Relaxed surfaces of BaSm2ZnSe5 (I4/mcm)

Miller indices refer to the conventional cell with roughly a = 8.1 Å, c = 14.1 Å. A slab's termination, or an adsorbate's site, needn't be the most stable one. Unless it was free, the lattice is the bulk crystal's, which may come from another functional.

A (112) slab (6 Ba, 30 Se, 12 Sm and 6 Zn atoms), relaxed in r2SCAN+rVV10:
54
Lattice="9.0844 0 0 0 11.4236 0 0 0 29.1246" pbc="T T F"
Se 5.469 5.784 8.087
Se 7.647 2.348 8.246
Zn 0.834 2.682 8.445
Se 2.649 1.159 8.781
Sm 5.01 3.212 8.798
Se 2.148 4.58 8.968
Se 5.974 8.845 9.795
Se 1.351 8.567 10.018
Ba 8.24 5.768 10.072
Sm 3.728 6.713 10.192
Ba 8.302 11.297 10.289
Sm 3.559 10.4 10.457
Se 5.239 1.127 11.24
Se 5.18 4.579 11.427
Sm 2.613 2.87 11.493
Se 8.853 2.868 12.038
Zn 6.389 8.642 12.157
Se 1.848 0.039 12.396
Zn 6.494 2.796 12.363
Se 1.918 5.714 12.39
Se 4.057 8.554 12.811
Sm 1.204 8.514 13.047
Se 7.706 6.863 13.256
Se 7.726 10.254 13.408
Se 2.648 2.856 14.389
Ba 4.648 0.003 14.562
Sm 0.106 1.091 14.562
Sm 0.106 4.729 14.562
Ba 4.648 5.728 14.562
Se 6.648 2.856 14.735
Se 1.571 10.254 15.716
Se 1.591 6.863 15.868
Sm 8.093 8.514 16.078
Se 5.239 8.554 16.313
Se 7.449 0.039 16.729
Se 7.378 5.714 16.734
Zn 2.802 2.796 16.762
Zn 2.908 8.642 16.968
Se 0.443 2.868 17.086
Sm 6.684 2.87 17.631
Se 4.116 4.579 17.698
Se 4.058 1.127 17.885
Sm 5.738 10.4 18.667
Ba 0.995 11.297 18.836
Sm 5.569 6.713 18.933
Ba 1.056 5.768 19.052
Se 7.946 8.567 19.107
Se 3.322 8.845 19.329
Se 7.148 4.58 20.156
Se 6.648 1.159 20.344
Sm 4.286 3.212 20.326
Zn 8.462 2.682 20.68
Se 1.65 2.348 20.879
Se 3.827 5.784 21.038

A (312) slab (10 Ba, 50 Se, 20 Sm and 10 Zn atoms), relaxed in r2SCAN+rVV10:
90
Lattice="9.0844 0 0 3.8035 21.1219 0 0 0 27.8109" pbc="T T F"
Se 8.86 9.192 7.95
Se 6.014 0.205 8.214
Ba 3.038 2.029 8.182
Se 12.122 17.529 8.164
Se 2.051 5.256 8.583
Sm 2.326 8.011 8.921
Se 7.611 14.594 8.937
Sm 8.847 12.112 9.028
Se 6.032 19.675 9.041
Se 5.54 3.735 9.121
Se 8.875 1.939 9.212
Zn 6.893 8.92 9.167
Zn 8.318 19.96 9.298
Sm 5.403 16.839 9.468
Sm 12.172 19.974 9.605
Se 5.114 7.54 9.772
Se 2.338 10.853 9.836
Ba 8.21 5.215 10.149
Se 6.697 11.012 10.414
Ba 10.292 16.193 10.54
Se 4.212 14.563 10.737
Sm 6.276 1.494 10.945
Sm 3.776 5.023 10.934
Se 9.608 19.331 11.202
Se 3.384 1.837 11.331
Zn 0.957 2.077 11.258
Zn 2.917 12.644 11.298
Se 1.75 7.569 11.502
Se 9.585 13.081 11.732
Se 3.873 18.057 11.708
Se 7.063 16.511 11.939
Sm 9.267 10.042 11.987
Sm 6.722 13.511 11.97
Se 8.758 0.371 12.413
Se 6.291 3.911 12.58
Se 1.206 4.148 12.574
Ba 4.686 9.319 12.651
Ba 6.553 19.916 12.781
Se 7.737 7.765 12.938
Se 4.04 12.593 13.464
Sm 4.516 15.886 13.566
Sm 11.068 19.392 13.716
Zn 6.449 5.925 13.846
Se 5.493 0.647 13.905
Se 4.053 6.226 13.859
Se 7.395 11.208 13.905
Se 10.736 16.19 13.951
Zn 8.34 16.491 13.965
Sm 3.721 3.023 14.095
Sm 1.19 6.529 14.245
Se 10.749 9.822 14.347
Se 7.052 14.65 14.873
Ba 8.237 2.499 15.029
Ba 10.104 13.096 15.16
Se 4.499 18.268 15.237
Se 8.499 18.504 15.231
Se 2.228 0.922 15.398
Sm 8.068 8.904 15.841
Sm 5.523 12.374 15.824
Se 7.726 5.904 15.871
Se 1.832 4.358 16.102
Se 5.204 9.334 16.079
Se 3.955 14.846 16.309
Zn 2.788 9.771 16.513
Se 11.406 20.578 16.48
Se 5.182 3.084 16.609
Zn 4.748 20.338 16.553
Sm 11.014 17.393 16.877
Sm 8.513 20.921 16.866
Se 1.494 7.852 17.074
Ba 4.497 6.223 17.271
Se 8.092 11.403 17.397
Ba 6.58 17.201 17.662
Se 3.367 11.562 17.975
Se 9.676 14.875 18.039
Sm 2.617 2.441 18.206
Sm 9.387 5.576 18.343
Zn 6.471 2.455 18.513
Zn 7.897 13.495 18.644
Se 5.915 20.476 18.599
Se 9.25 18.681 18.69
Se 8.757 2.741 18.769
Sm 5.942 10.303 18.783
Se 7.178 7.821 18.874
Sm 3.379 14.404 18.89
Se 3.654 17.159 19.228
Se 4.972 1.088 19.597
Se 2.668 4.887 19.647
Ba 11.751 20.386 19.629
Se 5.93 13.223 19.861

A (001) slab (4 Ba, 20 Se, 8 Sm and 4 Zn atoms), relaxed in r2SCAN+rVV10 with the first 14 atoms held:
36
Lattice="8.0777 0 0 0 8.0777 0 0 0 29.9281" pbc="T T F"
Se 0 0 13.081
Sm 2.76 1.279 13.081
Sm 6.799 2.76 13.081
Se 4.039 4.039 13.081
Sm 1.279 5.318 13.081
Sm 5.318 6.799 13.081
Se 5.261 1.222 14.964
Se 1.222 2.817 14.964
Se 6.856 5.261 14.964
Se 2.817 6.856 14.964
Ba 0 0 16.613
Zn 4.039 0 16.613
Zn 0 4.039 16.613
Ba 4.039 4.039 16.613
Se 2.632 1.517 7.939
Se 1.407 5.556 7.939
Zn 3.644 0.461 9.628
Ba 3.814 4.035 9.615
Zn 0.395 4.5 9.628
Ba 0.225 8.074 9.615
Se 5.372 1.177 11.113
Se 6.744 5.216 11.113
Se 1.131 2.861 11.257
Se 2.908 6.9 11.257
Se 6.835 2.599 18.121
Se 5.282 6.638 18.121
Se 2.94 1.361 18.294
Se 1.099 5.4 18.294
Sm 1.205 2.983 19.941
Sm 2.834 7.022 19.941
Sm 5.578 2.121 20.582
Sm 6.539 6.16 20.582
Se 0.302 0.238 20.689
Se 3.737 4.277 20.689
Se 7.44 3.828 21.893
Se 4.676 7.867 21.893

A (102) slab (8 Ba, 40 Se, 16 Sm and 8 Zn atoms), relaxed in r2SCAN+rVV10 with the first 36 atoms held:
72
Lattice="8.0777 0 0 0 21.4616 0 0 0 25.4598" pbc="T T F"
Sm 6.799 8.653 10.559
Sm 1.279 19.384 10.559
Se 6.856 5.531 10.788
Se 1.222 16.262 10.788
Se 2.817 0.32 10.963
Se 5.261 11.05 10.963
Ba 0 2.325 11.401
Zn 4.039 2.325 11.401
Se 4.039 7.691 11.401
Ba 0 13.056 11.401
Zn 4.039 13.056 11.401
Se 4.039 18.421 11.401
Se 2.817 4.331 11.838
Se 5.261 15.062 11.838
Se 1.222 9.85 12.013
Se 6.856 20.58 12.013
Sm 1.279 6.728 12.242
Sm 6.799 17.459 12.242
Sm 5.318 5.613 13.218
Sm 2.76 16.344 13.218
Se 5.261 2.491 13.446
Se 2.817 13.222 13.446
Se 6.856 8.01 13.622
Se 1.222 18.741 13.622
Se 0 4.65 14.059
Zn 0 10.016 14.059
Ba 4.039 10.016 14.059
Se 0 15.381 14.059
Zn 0 20.746 14.059
Ba 4.039 20.746 14.059
Se 1.222 1.29 14.497
Se 6.856 12.021 14.497
Se 2.817 6.809 14.672
Se 5.261 17.54 14.672
Sm 2.76 3.688 14.901
Sm 5.318 14.419 14.901
Se 1.501 3.627 7.859
Se 6.577 14.358 7.859
Se 4.915 8.894 7.993
Se 3.163 19.625 7.993
Sm 2.397 0.943 8.244
Sm 5.681 11.674 8.244
Se 7.988 0.012 8.832
Se 0.09 10.743 8.832
Ba 4.001 5.544 8.945
Ba 4.077 16.275 8.945
Zn 0.4 5.198 9.073
Zn 7.677 15.929 9.073
Se 5.058 2.158 9.152
Se 1.154 7.426 9.235
Se 3.019 12.889 9.152
Se 6.924 18.157 9.235
Sm 2.76 9.862 9.618
Sm 5.317 20.592 9.618
Sm 6.799 2.479 15.842
Sm 1.278 13.21 15.842
Se 5.192 4.915 16.225
Se 2.885 15.646 16.225
Se 1.02 10.183 16.308
Se 7.058 20.914 16.308
Zn 4.439 7.142 16.386
Zn 3.638 17.873 16.386
Ba 8.04 6.797 16.515
Ba 0.038 17.528 16.515
Se 4.129 1.597 16.628
Se 3.949 12.328 16.628
Sm 1.642 0.667 17.216
Sm 6.436 11.397 17.216
Se 0.876 3.447 17.466
Se 7.202 14.178 17.466
Se 5.54 8.713 17.601
Se 2.538 19.444 17.601

A (305) slab (12 Ba, 60 Se, 24 Sm and 12 Zn atoms), relaxed in r2SCAN+rVV10 with the first 41 atoms held:
108
Lattice="8.0777 0 0 -4.0389 29.2732 0 0 0 28.324" pbc="T T F"
Se 1.222 1.808 11.979
Sm 2.76 4.232 12.164
Se 4.039 23.701 12.213
Sm 1.279 13.896 12.262
Se 2.817 16.32 12.447
Se 1.222 25.906 12.627
Ba 0 18.357 12.7
Zn 4.039 18.357 12.7
Se 1.222 10.808 12.773
Se 2.817 20.394 12.953
Sm 1.279 22.819 13.138
Sm 6.799 3.21 13.236
Se 4.039 13.014 13.187
Se 5.261 5.634 13.421
Se -1.222 15.22 13.602
Se 6.856 0.122 13.748
Ba 0 7.671 13.675
Zn 4.039 7.671 13.675
Se 5.261 9.708 13.928
Sm -1.279 12.132 14.113
Se 4.039 2.328 14.162
Sm -2.76 21.797 14.211
Se -1.222 24.221 14.396
Se 1.222 4.534 14.576
Zn 0 26.258 14.649
Ba 4.039 26.258 14.649
Se 5.261 18.709 14.722
Se -1.222 28.295 14.903
Sm 1.279 1.446 15.088
Se 0 20.914 15.137
Sm 2.76 11.11 15.186
Se 1.222 13.534 15.371
Zn 0 15.571 15.624
Ba 4.039 15.571 15.624
Se 2.817 23.12 15.551
Se 2.817 8.022 15.697
Se 1.222 17.608 15.877
Se 0 10.228 16.111
Sm 2.76 20.032 16.062
Sm 5.318 0.424 16.16
Se 6.856 2.848 16.345
Se 6.869 5.666 7.81
Se 2.429 0.741 8.103
Se 3.002 8.488 8.314
Se -3.184 24.601 8.694
Sm -2.396 27.443 8.827
Ba -0.132 2.815 8.992
Se 2.707 4.622 9.003
Se 1.502 19.32 8.963
Zn 3.584 2.422 9.135
Sm 0.814 6.871 9.331
Se 0.098 26.436 9.303
Sm 4.736 6.627 9.379
Se 2.965 28.527 9.482
Se 3.127 13.916 9.694
Sm 2.373 16.686 9.67
Ba 3.965 21.269 9.941
Zn 0.388 20.949 10.078
Se 1.172 23.184 10.093
Sm 2.759 25.658 10.278
Se -0.112 15.864 10.383
Se 6.72 8.43 10.542
Se 5.033 17.991 10.468
Se 5.22 2.679 10.792
Ba 3.958 10.571 10.768
Se -1.16 12.604 11.004
Sm -1.36 24.523 11.006
Zn -0.444 10.418 11.137
Sm 5.286 15.012 11.224
Se 0.027 5.028 11.402
Zn 4.003 29.058 11.56
Se 2.731 7.343 11.684
Se -1.282 21.412 11.703
Se -2.673 27.028 11.703
Ba 0.102 29.031 11.721
Ba 3.976 4.926 16.402
Se 5.324 12.522 16.649
Zn 0.119 4.9 16.722
Se 6.738 6.868 16.657
Se 4.063 28.807 16.924
Se 1.083 26.432 16.951
Sm -1.277 18.889 17.099
Zn 4.525 23.599 17.095
Sm 5.369 9.373 17.235
Se -2.883 21.377 17.322
Ba -0.038 23.135 17.368
Se 2.822 1.832 17.586
Se -1.007 15.978 17.869
Sm 1.269 8.251 18.031
Se 4.128 18.139 17.983
Sm -1.357 28.068 18.043
Zn 3.637 12.957 18.248
Se 2.873 10.718 18.274
Se -2.725 25.399 18.255
Ba 0.071 12.613 18.362
Sm 1.642 17.236 18.648
Se 0.877 20.057 18.625
Se 1.027 5.314 18.898
Se 3.9 7.418 18.99
Sm 3.187 27.261 18.969
Ba 0.017 2.123 19.339
Zn 4.459 2.247 19.265
Se 2.531 14.632 19.322
Se 1.118 29.202 19.295
Sm 6.388 6.488 19.486
Se -0.896 9.274 19.624
Se 5.559 3.878 20.402
Se -2.876 28.46 20.407

A (213) slab (8 Ba, 40 Se, 16 Sm and 8 Zn atoms), relaxed in r2SCAN+rVV10 with the first 35 atoms held:
72
Lattice="9.0844 0 0 3.5913 17.7017 0 0 0 28.6897" pbc="T T F"
Zn 0.951 1.65 12.195
Se 8.753 5.767 12.191
Ba 2.747 10.501 12.195
Se 7.666 1.573 12.492
Sm 7.289 11.515 12.458
Sm 6.152 7.384 12.84
Se 9.839 13.306 12.757
Se 5.825 17.419 12.765
Se 5.493 4.415 12.912
Sm 4.834 1.446 12.984
Se 8.753 9.112 13.058
Se 4.738 13.225 13.067
Se 3.32 7.256 13.332
Sm 7.289 15.016 13.365
Se 2.233 3.063 13.633
Zn 10.035 7.179 13.628
Ba 11.831 16.03 13.628
Se 5.493 9.944 14.345
Ba 8.24 3.857 15.061
Zn 10.035 12.708 15.061
Se 8.753 16.825 15.057
Sm 3.697 4.872 15.324
Se 7.666 12.631 15.358
Se 6.248 6.662 15.623
Se 2.233 10.775 15.632
Sm 2.56 0.74 15.706
Se 5.493 15.473 15.778
Se 5.161 2.469 15.924
Se 10.231 6.582 15.933
Sm 4.834 12.504 15.85
Se 8.813 0.613 16.198
Sm 3.697 8.372 16.232
Zn 6.444 0.536 16.495
Ba 8.24 9.387 16.495
Se 11.318 14.121 16.499
Se 9.228 16.27 8.007
Ba 6.552 17.221 9.52
Se 2.164 7.715 9.57
Sm 7.096 0.243 9.743
Se 0.481 2.243 9.734
Se 6.289 6.47 9.702
Zn 4.455 8.012 9.779
Se 3.266 15.56 9.755
Sm 9.66 14.2 9.932
Se 4.918 2.229 9.953
Se 9.312 11.204 9.957
Sm 8.597 8.511 10.24
Se 6.91 13.887 10.46
Sm 7.206 3.889 10.737
Se 5.786 9.772 10.674
Ba 2.795 4.793 10.916
Zn 4.714 14.376 11.051
Se 9.119 16.582 11.623
Se 1.857 3.342 17.009
Zn 6.272 5.487 17.657
Se 5.034 10.145 17.994
Se 4.069 5.967 18.123
Ba 8.384 14.949 18.183
Sm 3.627 15.931 18.198
Sm 2.487 11.917 18.636
Se 2.455 0.009 18.689
Se 10.821 8.621 18.651
Se 5.153 13.539 18.738
Sm 1.327 5.779 18.809
Zn 6.582 11.72 18.761
Se 6.835 0.239 18.945
Sm 9.389 1.968 18.925
Se 7.774 4.403 18.934
Se 8.826 11.662 18.886
Ba 4.419 2.649 19.212
Se 11.113 14.388 19.972
Se 1.76 3.664 20.673

A (101) slab (8 Ba, 40 Se, 16 Sm and 8 Zn atoms), relaxed in r2SCAN+rVV10 with the first 30 atoms held:
72
Lattice="9.0844 0 0 -1.9017 14.4709 0 0 0 29.8249" pbc="T T F"
Sm 6.152 4.537 12.516
Sm 0.659 11.773 12.516
Se 3.32 4.225 12.917
Se 6.911 11.461 12.917
Ba 8.24 0.419 13.159
Zn 0.951 4.037 13.159
Ba 2.747 7.655 13.159
Zn 4.542 11.273 13.159
Se -0.332 6.038 13.401
Se 3.26 13.273 13.401
Sm 3.697 1.246 13.802
Sm 7.289 8.482 13.802
Se 6.248 2.772 14.786
Se 0.755 10.007 14.786
Se 5.493 6.292 14.912
Se 0 13.527 14.912
Se 1.147 2.576 15.039
Se 4.738 9.811 15.039
Sm 3.697 4.101 16.023
Sm 7.289 11.337 16.023
Se 2.233 6.545 16.424
Se 5.825 13.781 16.424
Zn 6.444 1.311 16.666
Ba 8.24 4.928 16.666
Zn 0.951 8.546 16.666
Ba 2.747 12.164 16.666
Se 4.075 1.122 16.908
Se 7.666 8.358 16.908
Sm 1.243 0.811 17.309
Sm 4.834 8.046 17.309
Se 3.557 10.752 7.725
Se 4.598 0.928 7.987
Se -0.862 8.065 8.031
Sm 1.513 9.244 9.035
Se 0.188 11.835 9.179
Sm 6.783 1.946 9.29
Se 6.014 4.752 9.317
Sm 2.904 12.885 9.336
Se 2.163 6.386 9.514
Ba 6.312 10.234 9.593
Ba 2.918 3.004 9.855
Zn 4.413 6.348 9.944
Se 5.691 13.724 9.864
Zn -1.113 13.541 10.058
Sm -0.723 6.442 10.266
Se -0.231 3.384 11.036
Se 3.161 10.491 11.293
Se 2.23 0.226 11.467
Se 5.743 7.524 11.491
Se -0.015 8.972 11.512
Se 5.467 1.842 11.614
Se 1.927 3.506 18.211
Se 5.509 10.847 18.313
Se -0.249 12.295 18.334
Se 5.165 5.122 18.358
Se 2.332 9.328 18.532
Se 7.625 1.963 18.789
Sm 6.216 13.377 19.559
Zn 6.606 6.277 19.766
Zn 1.08 13.471 19.881
Ba 4.477 2.344 19.97
Se -0.198 6.094 19.961
Ba -0.819 9.585 20.232
Se 3.33 13.433 20.311
Se 1.381 0.595 20.508
Sm 0.612 3.402 20.535
Sm 2.589 6.933 20.489
Se 5.306 7.984 20.646
Sm 3.98 10.575 20.79
Se 2.797 4.42 21.838
Se 6.355 11.754 21.794
Se 1.936 9.067 22.1
